Relaxed point defects in FeGe (C2/m)

Each is one defect in a periodic cell, named by the atoms that it adds and removes. Nearby atoms may have rearranged, and its site needn't be the most stable one. Unless it was free, the lattice is the bulk crystal's, which may come from another functional.

Sn in place of one Ge atom (Fe32Ge31Sn, net moment 71.8 μB), relaxed in r2SCAN:
64
Lattice="1.2186 8.0561 -4.7943 1.2186 -8.0561 -4.7943 -12.973 0 4.8262" pbc="T T T"
Fe 2.421 0 -9.578
Fe 1.739 0 -7.219
Fe -0.754 0 -6.569
Ge 0.782 -2.015 -6.181
Ge -5.098 0 -6.201
Ge 0.782 2.015 -6.181
Ge -2.251 -2.018 -5.472
Ge -8.16 0 -5.455
Ge -2.251 2.018 -5.472
Fe -4.656 -2.01 -4.787
Fe 1.139 0 -4.788
Fe -4.656 2.01 -4.787
Ge -1.183 -4.026 -4.099
Ge -7.052 -2.005 -4.088
Ge -1.219 0 -4.099
Ge -7.052 2.005 -4.088
Ge -1.183 4.026 -4.099
Ge -4.217 -4.02 -3.382
Ge -10.113 -2.004 -3.351
Ge -4.23 0 -3.393
Ge -10.113 2.004 -3.351
Ge -4.217 4.02 -3.382
Fe -8.564 0 -3.069
Fe -2.717 -6.035 -3.014
Fe -8.599 -4.029 -3
Fe -2.718 -2.013 -3.011
Fe -2.718 2.013 -3.011
Fe -8.599 4.029 -3
Fe -2.717 6.035 -3.014
Fe -5.243 -6.04 -2.378
Fe 0.602 -4.029 -2.396
Fe -5.258 -2.014 -2.383
Fe 0.574 0 -2.397
Fe -5.258 2.014 -2.383
Fe 0.602 4.029 -2.396
Fe -5.243 6.04 -2.378
Fe -1.936 -4.024 -1.768
Fe -7.782 -2.038 -1.772
Fe -1.947 0 -1.771
Fe -7.782 2.038 -1.772
Fe -1.936 4.024 -1.768
Fe -7.812 -6.032 -1.746
Fe -7.812 6.032 -1.746
Ge -6.282 -4.032 -1.38
Ge -0.433 -2.015 -1.392
Ge -6.276 0 -1.389
Ge -0.433 2.015 -1.392
Ge -6.282 4.032 -1.38
Ge -9.356 -4.065 -0.675
Ge -3.466 -2.025 -0.683
Ge -3.466 2.025 -0.683
Ge -9.356 4.065 -0.675
Sn -9.32 0 -0.633
Fe -11.751 -4.028 0.037
Fe -5.86 -2.023 0.018
Fe -5.86 2.023 0.018
Fe -11.751 4.028 0.037
Ge -8.242 -2.14 0.735
Ge -2.439 0 0.672
Ge -8.242 2.14 0.735
Ge -11.335 -2.002 1.436
Ge -5.455 0 1.406
Ge -11.335 2.002 1.436
Fe -9.853 0 1.902
